Relaxed structures: Pnma Co2Si(100) on P63/mmc Ru(10-11)

3 cells of Co2Si(100) on 6 of Ru(10-11), with [01-1] along [1-210]; the film is strained by +3.0% and −0.2% in the plane and −0.7% along its normal. The learned potential PET-MAD placed the film on the substrate, for up to three pairs of terminations. DFT then relaxed up to 6 Å on each side of the interface, with the rest of the substrate held and the rest of the film rigid, and the same atoms of each slab alone.

The interface (60 Co, 72 Ru and 30 Si atoms), relaxed in r2SCAN+rVV10:
162
Lattice="-8.0975 0 0 -2.6992 -9.7305 0 0 0 35.84" pbc="T T F"
Ru -8.099 -5.038 6.507
Ru -5.4 -5.038 6.507
Ru -2.7 -5.038 6.507
Ru -6.749 -0.173 6.507
Ru -4.05 -0.173 6.507
Ru -1.351 -0.173 6.507
Ru -9.447 -7.259 6.791
Ru -6.748 -7.259 6.791
Ru -4.049 -7.259 6.791
Ru -8.098 -2.393 6.791
Ru -5.398 -2.393 6.791
Ru -2.699 -2.393 6.791
Ru -8.1 -8.813 8.463
Ru -5.4 -8.813 8.463
Ru -2.701 -8.813 8.463
Ru -6.75 -3.947 8.463
Ru -4.051 -3.947 8.463
Ru -1.352 -3.947 8.463
Ru -8.098 -6.187 8.767
Ru -5.399 -6.187 8.767
Ru -2.7 -6.187 8.767
Ru -6.748 -1.321 8.767
Ru -4.049 -1.321 8.767
Ru -1.35 -1.321 8.767
Ru -9.448 -7.674 10.516
Ru -6.749 -7.674 10.516
Ru -4.049 -7.674 10.516
Ru -8.098 -2.808 10.516
Ru -5.399 -2.808 10.516
Ru -2.7 -2.808 10.516
Ru -9.448 -5.054 10.853
Ru -6.748 -5.054 10.853
Ru -4.049 -5.054 10.853
Ru -8.098 -0.189 10.853
Ru -5.399 -0.189 10.853
Ru -2.7 -0.189 10.853
Ru -6.745 -1.685 12.549
Ru -4.057 -1.685 12.549
Ru -1.346 -1.692 12.548
Ru -8.094 -6.541 12.553
Ru -5.399 -6.536 12.562
Ru -2.698 -6.534 12.555
Ru -9.447 -8.8 12.88
Ru -6.748 -8.794 12.871
Ru -4.051 -8.795 12.863
Ru -8.095 -3.941 12.892
Ru -5.403 -3.94 12.908
Ru -2.704 -3.941 12.901
Ru -9.44 -5.412 14.615
Ru -6.758 -5.391 14.631
Ru -4.046 -5.389 14.645
Ru -8.111 -0.551 14.609
Ru -2.699 -0.574 14.565
Ru -5.401 -0.547 14.601
Ru -8.08 -7.679 14.915
Ru -2.716 -7.659 14.913
Ru -5.404 -7.622 14.934
Ru -6.755 -2.781 14.982
Ru -4.049 -2.792 14.98
Ru -1.33 -2.815 14.986
Ru -4.088 -9.153 16.493
Ru -9.542 -9.167 16.629
Ru -6.675 -9.166 16.593
Ru -5.407 -4.303 16.678
Ru -2.669 -4.343 16.708
Ru -9.415 -6.661 16.825
Ru -8.117 -4.287 16.768
Ru -2.668 -1.671 16.899
Ru -5.427 -1.614 16.933
Ru -6.733 -6.568 16.974
Ru -8.152 -1.62 17.043
Ru -4.044 -6.594 17.078
Co -4.007 -2.964 18.385
Co -8.002 -9.133 18.476
Co -3.34 -9.002 18.645
Co -1.429 -3.134 18.616
Co -6.795 -2.96 18.579
Co -9.423 -5.462 18.669
Co -5.462 -5.408 18.839
Si -5.445 -7.854 18.904
Co -3.064 -0.391 19.092
Si -9.619 -7.829 19.368
Co -7.486 -6.899 19.435
Si -3.251 -4.675 19.488
Si -5.134 -1.427 19.542
Si -1.04 -1.322 19.788
Co -3.541 -6.847 19.945
Si -7.552 -4.682 19.874
Co -7.066 -0.401 20.037
Co -5.331 -3.647 20.342
Co -3.081 -2.51 20.614
Co -7.588 -9.024 20.732
Co -9.429 -5.829 20.853
Co -4.101 -9.13 20.972
Co -7.641 -2.676 20.984
Co -5.798 -5.999 21.082
Co -9.944 -8.095 21.679
Co -3.586 -4.84 21.729
Si -7.788 -7.048 21.828
Si -1.523 -3.749 21.815
Co -5.418 -1.574 21.776
Si -3.31 -0.52 21.763
Si -3.825 -7.042 22.212
Si -7.404 -0.529 22.271
Co -7.672 -4.825 22.387
Co -1.371 -1.565 22.386
Co -5.868 -8.093 22.473
Si -5.567 -3.78 22.48
Co -3.522 -2.692 23.043
Co -8.072 -9.177 23.071
Co -1.779 -5.977 23.108
Co -3.592 -9.009 23.404
Co -7.215 -2.516 23.419
Co -5.369 -5.802 23.452
Co -7.578 -6.887 24.08
Co -1.28 -3.644 24.08
Co -3.079 -0.4 24.08
Si -9.663 -7.954 24.193
Si -3.365 -4.711 24.193
Si -5.164 -1.467 24.193
Si -5.615 -7.948 24.681
Si -7.414 -4.705 24.681
Si -1.116 -1.461 24.681
Co -3.527 -6.891 24.818
Co -5.327 -3.648 24.818
Co -7.126 -0.404 24.818
Co -7.665 -9.035 25.442
Co -9.464 -5.791 25.442
Co -3.167 -2.548 25.442
Co -3.998 -9.191 25.803
Co -5.798 -5.947 25.803
Co -7.597 -2.704 25.803
Co -9.942 -8.096 26.469
Si -7.856 -7.037 26.496
Co -3.644 -4.852 26.469
Si -1.558 -3.793 26.496
Co -5.444 -1.609 26.469
Si -3.357 -0.55 26.496
Co -5.89 -8.094 27.081
Si -3.773 -7.017 27.097
Co -7.689 -4.851 27.081
Si -5.573 -3.773 27.097
Co -1.391 -1.607 27.081
Si -7.372 -0.53 27.097
Co -8.002 -9.184 27.87
Co -1.704 -5.941 27.87
Co -3.504 -2.697 27.87
Co -3.684 -9.063 28.209
Co -5.484 -5.819 28.209
Co -7.283 -2.576 28.209
Co -7.569 -6.891 28.695
Co -1.271 -3.647 28.695
Co -3.071 -0.404 28.695
Si -9.694 -7.975 28.848
Si -3.396 -4.732 28.848
Si -5.195 -1.488 28.848
Si -5.566 -7.934 29.287
Si -7.365 -4.691 29.287
Si -1.067 -1.447 29.287
Co -3.553 -6.911 29.388
Co -5.352 -3.667 29.388
Co -7.151 -0.424 29.388

The strained slab of Pnma Co2Si(100) alone (60 Co and 30 Si atoms), relaxed in r2SCAN+rVV10:
90
Lattice="-8.0975 0 0 -2.6992 -9.7305 0 0 0 24" pbc="T T F"
Co -7.801 -9.05 6.579
Co -9.603 -5.804 6.579
Co -3.317 -2.567 6.575
Co -3.642 -8.994 6.825
Co -5.439 -5.75 6.826
Co -7.24 -2.507 6.826
Si -9.714 -7.961 7.346
Si -5.214 -1.475 7.349
Si -3.415 -4.716 7.351
Si -5.578 -7.908 7.583
Co -7.619 -6.889 7.631
Si -7.377 -4.665 7.581
Co -1.318 -3.644 7.63
Si -1.076 -1.419 7.59
Co -3.117 -0.403 7.63
Co -3.502 -6.861 8.085
Co -5.308 -3.62 8.089
Co -7.099 -0.373 8.085
Co -7.65 -9.018 8.808
Co -9.452 -5.773 8.807
Co -3.155 -2.532 8.805
Co -4.009 -9.187 9.087
Co -5.81 -5.946 9.086
Co -7.609 -2.7 9.087
Co -9.921 -8.072 9.722
Co -3.626 -4.83 9.724
Co -5.424 -1.586 9.723
Si -7.834 -7.014 9.91
Si -1.538 -3.77 9.909
Si -3.335 -0.528 9.909
Si -3.791 -7.018 10.326
Si -5.59 -3.774 10.329
Si -7.39 -0.53 10.325
Co -5.859 -8.067 10.475
Co -7.66 -4.822 10.475
Co -1.361 -1.579 10.475
Co -8.067 -9.195 11.124
Co -1.769 -5.951 11.124
Co -3.567 -2.708 11.123
Co -3.565 -9.002 11.473
Co -5.365 -5.76 11.473
Co -7.164 -2.515 11.473
Co -7.562 -6.875 12.131
Co -1.264 -3.631 12.131
Co -3.063 -0.388 12.131
Si -9.647 -7.942 12.244
Si -3.349 -4.698 12.244
Si -5.148 -1.455 12.244
Si -5.599 -7.936 12.732
Si -7.399 -4.693 12.732
Si -1.101 -1.449 12.732
Co -3.511 -6.879 12.869
Co -5.311 -3.636 12.869
Co -7.11 -0.392 12.869
Co -7.649 -9.023 13.493
Co -9.449 -5.779 13.493
Co -3.151 -2.536 13.493
Co -3.983 -9.179 13.854
Co -5.782 -5.935 13.854
Co -7.582 -2.692 13.854
Co -9.927 -8.084 14.52
Si -7.84 -7.024 14.547
Co -3.629 -4.84 14.52
Si -1.542 -3.781 14.547
Co -5.428 -1.597 14.52
Si -3.341 -0.537 14.547
Co -5.874 -8.082 15.132
Si -3.758 -7.005 15.148
Co -7.673 -4.839 15.132
Si -5.557 -3.761 15.148
Co -1.375 -1.595 15.132
Si -7.357 -0.518 15.148
Co -7.987 -9.172 15.921
Co -1.688 -5.929 15.921
Co -3.488 -2.685 15.921
Co -3.669 -9.05 16.26
Co -5.468 -5.807 16.26
Co -7.268 -2.563 16.26
Co -7.553 -6.879 16.746
Co -1.255 -3.635 16.746
Co -3.055 -0.392 16.746
Si -9.678 -7.963 16.899
Si -3.38 -4.72 16.899
Si -5.18 -1.476 16.899
Si -5.55 -7.922 17.338
Si -7.35 -4.679 17.338
Si -1.052 -1.435 17.338
Co -3.537 -6.899 17.44
Co -5.336 -3.655 17.44
Co -7.136 -0.412 17.44

The interface (60 Co, 72 Ru and 30 Si atoms), relaxed in r2SCAN+rVV10:
162
Lattice="-8.0975 0 0 -2.6992 -9.7305 0 0 0 36" pbc="T T F"
Ru -8.099 -5.038 6.523
Ru -5.4 -5.038 6.523
Ru -2.7 -5.038 6.523
Ru -6.749 -0.173 6.523
Ru -4.05 -0.173 6.523
Ru -1.351 -0.173 6.523
Ru -9.447 -7.259 6.807
Ru -6.748 -7.259 6.807
Ru -4.049 -7.259 6.807
Ru -8.098 -2.393 6.807
Ru -5.398 -2.393 6.807
Ru -2.699 -2.393 6.807
Ru -8.1 -8.813 8.479
Ru -5.4 -8.813 8.479
Ru -2.701 -8.813 8.479
Ru -6.75 -3.947 8.479
Ru -4.051 -3.947 8.479
Ru -1.352 -3.947 8.479
Ru -8.098 -6.187 8.783
Ru -5.399 -6.187 8.783
Ru -2.7 -6.187 8.783
Ru -6.748 -1.321 8.783
Ru -4.049 -1.321 8.783
Ru -1.35 -1.321 8.783
Ru -9.448 -7.674 10.533
Ru -6.749 -7.674 10.533
Ru -4.049 -7.674 10.533
Ru -8.098 -2.808 10.533
Ru -5.399 -2.808 10.533
Ru -2.7 -2.808 10.533
Ru -9.448 -5.054 10.869
Ru -6.748 -5.054 10.869
Ru -4.049 -5.054 10.869
Ru -8.098 -0.189 10.869
Ru -5.399 -0.189 10.869
Ru -2.7 -0.189 10.869
Ru -8.087 -6.546 12.568
Ru -5.398 -6.544 12.582
Ru -2.693 -6.549 12.569
Ru -6.746 -1.663 12.583
Ru -4.043 -1.674 12.566
Ru -1.35 -1.673 12.572
Ru -9.44 -8.802 12.911
Ru -6.752 -8.789 12.898
Ru -4.057 -8.797 12.909
Ru -8.09 -3.935 12.893
Ru -5.404 -3.926 12.892
Ru -2.698 -3.928 12.896
Ru -9.413 -5.419 14.588
Ru -6.735 -5.398 14.639
Ru -4.04 -5.383 14.566
Ru -2.695 -0.514 14.627
Ru -8.131 -0.55 14.68
Ru -5.395 -0.538 14.653
Ru -4.048 -2.78 14.926
Ru -8.065 -7.676 14.972
Ru -5.419 -7.667 15.015
Ru -2.726 -7.665 14.957
Ru -6.742 -2.779 14.976
Ru -1.333 -2.8 14.964
Ru -9.493 -9.161 16.559
Ru -5.371 -4.296 16.614
Ru -2.648 -4.311 16.593
Ru -6.791 -9.196 16.734
Ru -8.046 -4.316 16.65
Ru -4.035 -9.146 16.788
Ru -3.988 -6.484 16.843
Ru -9.409 -6.54 16.906
Ru -2.755 -1.67 16.91
Ru -8.136 -1.755 16.989
Ru -5.441 -1.716 17.076
Ru -6.679 -6.511 17.222
Co -3.995 -3.195 18.392
Co -8.578 -9.319 18.618
Si -2.539 -8.019 18.652
Co -2.652 -5.657 18.665
Co -6.463 -3.774 18.746
Si -6.65 -8.199 18.974
Co -4.64 -7.223 19.008
Si -8.514 -4.876 18.96
Co -0.162 -0.457 19.02
Si -1.937 -1.808 19.088
Co -4.019 -0.882 19.339
Si -4.68 -5.031 19.548
Si -6.338 -1.655 19.505
Co -8.786 -7.09 19.598
Co -2.373 -3.866 19.938
Co -6.64 -6.017 20.121
Co -4.875 -9.344 20.22
Co -8.318 -2.795 20.234
Co -4.756 -2.953 20.619
Co -9.427 -9.344 20.731
Co -2.977 -6.301 20.77
Co -7.142 -8.361 21.177
Co -8.821 -5.095 21.293
Co -2.575 -1.853 21.33
Si -5.044 -7.319 21.374
Si -6.748 -4.04 21.356
Si -0.528 -0.781 21.384
Si -4.557 -0.803 21.722
Si -9.083 -7.293 21.869
Co -4.824 -5.106 21.98
Co -6.61 -1.82 21.976
Co -3.093 -8.339 22.09
Si -2.732 -4.051 22.056
Co -5.26 -9.443 22.595
Co -6.999 -6.241 22.581
Co -8.78 -2.953 22.617
Co -8.794 -9.283 23.024
Co -4.354 -2.76 23.021
Co -2.519 -6.056 23.072
Co -4.738 -7.138 23.647
Co -6.513 -3.909 23.623
Co -0.211 -0.668 23.645
Si -6.798 -8.204 23.764
Si -8.597 -4.96 23.764
Si -2.299 -1.717 23.764
Si -2.751 -8.204 24.271
Si -4.55 -4.961 24.271
Si -6.35 -1.717 24.271
Co -8.762 -7.138 24.383
Co -2.464 -3.894 24.383
Co -4.263 -0.651 24.383
Co -4.795 -9.282 24.991
Co -6.594 -6.039 24.991
Co -8.394 -2.795 24.991
Co -9.23 -9.443 25.395
Co -2.932 -6.2 25.395
Co -4.731 -2.956 25.395
Co -7.072 -8.339 26.045
Co -8.871 -5.096 26.045
Co -2.573 -1.853 26.045
Si -4.985 -7.284 26.065
Si -6.784 -4.04 26.065
Si -0.486 -0.796 26.065
Si -9.062 -7.29 26.636
Si -2.764 -4.046 26.636
Si -4.563 -0.803 26.636
Co -3.044 -8.352 26.691
Co -4.843 -5.109 26.691
Co -6.643 -1.865 26.691
Co -5.205 -9.459 27.341
Co -7.004 -6.215 27.341
Co -8.804 -2.972 27.341
Co -8.917 -9.309 27.827
Co -2.619 -6.065 27.827
Co -4.419 -2.822 27.827
Co -4.73 -7.144 28.294
Co -6.529 -3.901 28.294
Co -0.231 -0.657 28.294
Si -6.767 -8.187 28.667
Si -8.566 -4.944 28.667
Si -2.268 -1.7 28.667
Co -8.762 -7.145 28.931
Co -2.464 -3.901 28.931
Co -4.264 -0.658 28.931
Si -2.738 -8.188 28.967
Si -4.537 -4.944 28.967
Si -6.337 -1.701 28.967
Co -4.772 -9.249 29.529
Co -6.572 -6.006 29.529
Co -8.371 -2.762 29.529

The strained slab of Pnma Co2Si(100) alone (60 Co and 30 Si atoms), relaxed in r2SCAN+rVV10:
90
Lattice="-8.0975 0 0 -2.6992 -9.7305 0 0 0 25.6" pbc="T T F"
Co -8.772 -9.219 7.279
Co -2.474 -5.975 7.279
Co -4.273 -2.732 7.279
Si -6.746 -8.167 7.834
Si -8.546 -4.923 7.834
Si -2.247 -1.68 7.834
Co -4.67 -7.105 7.857
Co -6.47 -3.862 7.857
Co -0.172 -0.618 7.857
Si -2.723 -8.169 8.187
Si -4.522 -4.926 8.187
Si -6.322 -1.682 8.187
Co -8.768 -7.137 8.52
Co -2.47 -3.894 8.52
Co -4.27 -0.65 8.52
Co -4.875 -9.302 8.979
Co -6.674 -6.059 8.979
Co -8.474 -2.815 8.979
Co -9.226 -9.424 9.471
Co -2.928 -6.181 9.471
Co -4.727 -2.937 9.471
Co -7.081 -8.326 10.112
Si -4.997 -7.266 10.146
Co -8.88 -5.083 10.112
Si -6.796 -4.022 10.146
Co -2.583 -1.839 10.112
Si -0.498 -0.779 10.146
Si -9.03 -7.264 10.738
Si -2.733 -4.021 10.738
Si -4.532 -0.777 10.738
Co -3.016 -8.32 10.763
Co -4.816 -5.076 10.763
Co -6.615 -1.833 10.763
Co -5.181 -9.425 11.391
Co -6.98 -6.181 11.391
Co -8.78 -2.938 11.391
Co -8.817 -9.259 11.833
Co -2.519 -6.015 11.833
Co -4.319 -2.772 11.833
Co -4.697 -7.126 12.415
Co -6.497 -3.883 12.415
Co -0.199 -0.639 12.415
Si -6.779 -8.182 12.55
Si -8.578 -4.939 12.55
Si -2.28 -1.695 12.55
Si -2.732 -8.183 13.057
Si -4.531 -4.939 13.057
Si -6.331 -1.696 13.057
Co -8.743 -7.116 13.169
Co -2.445 -3.872 13.169
Co -4.244 -0.629 13.169
Co -4.776 -9.261 13.777
Co -6.575 -6.017 13.777
Co -8.375 -2.774 13.777
Co -9.211 -9.422 14.181
Co -2.913 -6.178 14.181
Co -4.712 -2.935 14.181
Co -7.053 -8.318 14.831
Co -8.852 -5.074 14.831
Co -2.554 -1.831 14.831
Si -4.966 -7.262 14.851
Si -6.765 -4.018 14.851
Si -0.467 -0.775 14.851
Si -9.043 -7.268 15.422
Si -2.745 -4.025 15.422
Si -4.544 -0.781 15.422
Co -3.025 -8.331 15.477
Co -4.824 -5.087 15.477
Co -6.624 -1.843 15.477
Co -5.186 -9.437 16.128
Co -6.985 -6.194 16.128
Co -8.785 -2.95 16.128
Co -8.898 -9.287 16.613
Co -2.6 -6.044 16.613
Co -4.4 -2.8 16.613
Co -4.711 -7.123 17.08
Co -6.51 -3.879 17.08
Co -0.212 -0.636 17.08
Si -6.748 -8.165 17.453
Si -8.547 -4.922 17.453
Si -2.249 -1.678 17.453
Co -8.743 -7.123 17.717
Co -2.445 -3.88 17.717
Co -4.245 -0.636 17.717
Si -2.719 -8.166 17.753
Si -4.518 -4.922 17.753
Si -6.318 -1.679 17.753
Co -4.753 -9.228 18.315
Co -6.553 -5.984 18.315
Co -8.352 -2.741 18.315

The interface (60 Co, 72 Ru and 30 Si atoms), relaxed in r2SCAN+rVV10:
162
Lattice="-8.0975 0 0 -2.6992 -9.7305 0 0 0 36" pbc="T T F"
Ru -8.099 -5.038 6.543
Ru -5.4 -5.038 6.543
Ru -2.7 -5.038 6.543
Ru -6.749 -0.173 6.543
Ru -4.05 -0.173 6.543
Ru -1.351 -0.173 6.543
Ru -9.447 -7.259 6.828
Ru -6.748 -7.259 6.828
Ru -4.049 -7.259 6.828
Ru -8.098 -2.393 6.828
Ru -5.398 -2.393 6.828
Ru -2.699 -2.393 6.828
Ru -8.1 -8.813 8.499
Ru -5.4 -8.813 8.499
Ru -2.701 -8.813 8.499
Ru -6.75 -3.947 8.499
Ru -4.051 -3.947 8.499
Ru -1.352 -3.947 8.499
Ru -8.098 -6.187 8.804
Ru -5.399 -6.187 8.804
Ru -2.7 -6.187 8.804
Ru -6.748 -1.321 8.804
Ru -4.049 -1.321 8.804
Ru -1.35 -1.321 8.804
Ru -9.448 -7.674 10.553
Ru -6.749 -7.674 10.553
Ru -4.049 -7.674 10.553
Ru -8.098 -2.808 10.553
Ru -5.399 -2.808 10.553
Ru -2.7 -2.808 10.553
Ru -9.448 -5.054 10.89
Ru -6.748 -5.054 10.89
Ru -4.049 -5.054 10.89
Ru -8.098 -0.189 10.89
Ru -5.399 -0.189 10.89
Ru -2.7 -0.189 10.89
Ru -8.086 -6.534 12.602
Ru -5.406 -6.531 12.6
Ru -2.697 -6.535 12.574
Ru -6.739 -1.682 12.59
Ru -4.048 -1.689 12.597
Ru -1.353 -1.687 12.594
Ru -9.44 -8.794 12.889
Ru -6.744 -8.797 12.906
Ru -4.064 -8.802 12.903
Ru -8.095 -3.929 12.945
Ru -5.401 -3.929 12.946
Ru -2.699 -3.93 12.924
Ru -8.106 -0.563 14.557
Ru -5.375 -0.515 14.609
Ru -9.448 -5.377 14.675
Ru -4.045 -5.375 14.651
Ru -2.701 -0.55 14.666
Ru -6.747 -5.401 14.769
Ru -2.689 -7.661 14.893
Ru -5.408 -7.658 14.969
Ru -8.099 -7.641 14.956
Ru -6.727 -2.845 15.035
Ru -4.062 -2.781 15.036
Ru -1.32 -2.795 15.028
Ru -9.51 -9.162 16.558
Ru -4.024 -9.168 16.58
Ru -6.734 -9.179 16.683
Ru -2.687 -4.239 16.704
Ru -3.981 -6.592 16.847
Ru -8.093 -4.322 16.807
Ru -5.392 -4.34 16.817
Ru -9.505 -6.585 16.92
Ru -8.051 -1.666 16.905
Ru -5.441 -1.59 16.94
Ru -6.803 -6.66 17.118
Ru -2.646 -1.637 17.273
Si -8.529 -8.488 18.554
Co -6.651 -3.099 18.596
Co -2.746 -9.632 18.701
Si -2.714 -5.482 18.737
Si -4.403 -2.468 18.736
Si -4.925 -8.71 18.791
Co -4.888 -6.422 18.869
Si -6.762 -5.247 19.052
Si -8.61 -2.141 19.13
Co -4.188 -0.202 19.098
Co -8.72 -6.39 19.281
Co -2.455 -3.321 19.277
Co -2.83 -7.538 19.782
Co -6.348 -1.067 19.785
Co -4.669 -4.331 19.88
Co -6.567 -7.513 20.1
Co -2.031 -0.885 20.125
Co -8.316 -4.118 20.202
Co -8.709 -8.508 20.821
Co -2.326 -5.266 20.923
Co -4.15 -2.058 20.926
Si -2.664 -9.581 20.99
Si -6.275 -3.087 20.954
Si -4.378 -6.349 21.077
Si -6.715 -9.582 21.389
Co -4.641 -8.534 21.532
Si -8.501 -6.344 21.528
Co -6.409 -5.324 21.511
Si -2.185 -3.082 21.51
Co -8.22 -2.012 21.564
Co -2.447 -7.43 22.188
Co -4.24 -4.188 22.226
Co -6.039 -0.911 22.17
Co -6.919 -7.614 22.546
Co -8.689 -4.335 22.586
Co -2.418 -1.078 22.563
Co -2.927 -9.717 23.226
Co -6.524 -3.229 23.203
Si -8.94 -8.669 23.338
Co -4.744 -6.486 23.256
Si -2.647 -5.432 23.344
Si -4.448 -2.176 23.343
Si -4.894 -8.66 23.826
Si -6.694 -5.417 23.826
Si -8.493 -2.173 23.826
Co -6.981 -9.727 23.938
Co -8.78 -6.483 23.938
Co -2.482 -3.24 23.938
Co -2.863 -7.594 24.579
Co -4.663 -4.35 24.579
Co -6.462 -1.107 24.579
Co -6.482 -7.408 24.933
Co -8.282 -4.165 24.933
Co -1.984 -0.921 24.933
Co -8.685 -8.529 25.584
Co -2.387 -5.286 25.584
Co -4.187 -2.042 25.584
Si -2.664 -9.588 25.698
Si -4.464 -6.344 25.698
Si -6.263 -3.1 25.698
Si -6.7 -9.578 26.153
Si -8.5 -6.334 26.153
Si -2.202 -3.09 26.153
Co -4.614 -8.525 26.342
Co -6.413 -5.282 26.342
Co -8.213 -2.038 26.342
Co -2.425 -7.399 26.956
Co -4.225 -4.155 26.956
Co -6.024 -0.912 26.956
Co -6.899 -7.585 27.265
Co -8.698 -4.342 27.265
Co -2.4 -1.098 27.265
Co -4.714 -6.488 27.95
Co -6.513 -3.244 27.95
Co -0.215 -0.001 27.95
Si -8.979 -8.694 28.407
Si -2.681 -5.451 28.407
Si -4.48 -2.207 28.407
Co -6.931 -9.711 28.46
Co -8.73 -6.468 28.46
Co -2.432 -3.224 28.46
Si -4.816 -8.646 28.688
Si -6.616 -5.402 28.688
Si -8.415 -2.159 28.688
Co -2.792 -7.596 29.201
Co -4.591 -4.352 29.201
Co -6.391 -1.109 29.201
Co -6.697 -7.544 29.501
Co -8.496 -4.301 29.501
Co -2.198 -1.057 29.501

The strained slab of Pnma Co2Si(100) alone (60 Co and 30 Si atoms), relaxed in r2SCAN+rVV10:
90
Lattice="-8.0975 0 0 -2.6992 -9.7305 0 0 0 24" pbc="T T F"
Co -2.909 -9.71 6.554
Co -4.708 -6.466 6.554
Co -6.508 -3.223 6.554
Si -9.014 -8.688 6.655
Si -2.715 -5.444 6.655
Si -4.515 -2.201 6.655
Si -4.862 -8.643 7.066
Si -6.662 -5.4 7.066
Si -8.461 -2.156 7.066
Co -6.985 -9.725 7.254
Co -8.784 -6.481 7.254
Co -2.486 -3.238 7.254
Co -2.776 -7.551 7.754
Co -4.576 -4.308 7.754
Co -6.375 -1.064 7.754
Co -6.552 -7.43 8.079
Co -8.352 -4.187 8.078
Co -2.053 -0.943 8.079
Si -2.688 -9.601 8.839
Si -4.487 -6.358 8.839
Si -6.287 -3.114 8.839
Co -8.673 -8.525 8.865
Co -2.375 -5.281 8.865
Co -4.174 -2.038 8.865
Si -6.696 -9.576 9.438
Si -8.495 -6.332 9.438
Si -2.197 -3.089 9.438
Co -4.617 -8.521 9.484
Co -6.417 -5.277 9.483
Co -8.216 -2.034 9.483
Co -2.447 -7.416 10.139
Co -4.247 -4.173 10.139
Co -6.046 -0.929 10.139
Co -6.892 -7.577 10.509
Co -8.692 -4.334 10.509
Co -2.393 -1.09 10.509
Co -2.923 -9.714 11.129
Co -4.722 -6.47 11.129
Co -6.522 -3.227 11.129
Si -8.946 -8.666 11.285
Si -2.648 -5.423 11.285
Si -4.447 -2.179 11.285
Si -4.89 -8.656 11.762
Si -6.69 -5.412 11.762
Si -8.489 -2.169 11.762
Co -6.977 -9.722 11.875
Co -8.776 -6.479 11.875
Co -2.478 -3.235 11.875
Co -2.859 -7.589 12.515
Co -4.659 -4.346 12.515
Co -6.458 -1.102 12.515
Co -6.478 -7.404 12.87
Co -8.278 -4.16 12.87
Co -1.98 -0.916 12.87
Co -8.681 -8.524 13.52
Co -2.383 -5.281 13.52
Co -4.183 -2.038 13.52
Si -2.66 -9.583 13.634
Si -4.46 -6.339 13.634
Si -6.259 -3.096 13.634
Si -6.696 -9.573 14.089
Si -8.496 -6.329 14.089
Si -2.198 -3.086 14.089
Co -4.61 -8.52 14.278
Co -6.409 -5.277 14.278
Co -8.209 -2.033 14.278
Co -2.421 -7.394 14.892
Co -4.221 -4.151 14.892
Co -6.02 -0.907 14.892
Co -6.895 -7.581 15.202
Co -8.694 -4.337 15.202
Co -2.396 -1.094 15.202
Co -2.91 -9.727 15.886
Co -4.71 -6.483 15.886
Co -6.509 -3.24 15.886
Si -8.975 -8.69 16.343
Si -2.677 -5.446 16.343
Si -4.476 -2.203 16.343
Co -6.927 -9.707 16.396
Co -8.726 -6.463 16.396
Co -2.428 -3.22 16.396
Si -4.812 -8.641 16.624
Si -6.612 -5.398 16.624
Si -8.411 -2.154 16.624
Co -2.788 -7.591 17.137
Co -4.587 -4.348 17.137
Co -6.387 -1.104 17.137
Co -6.693 -7.54 17.438
Co -8.492 -4.296 17.438
Co -2.194 -1.053 17.438
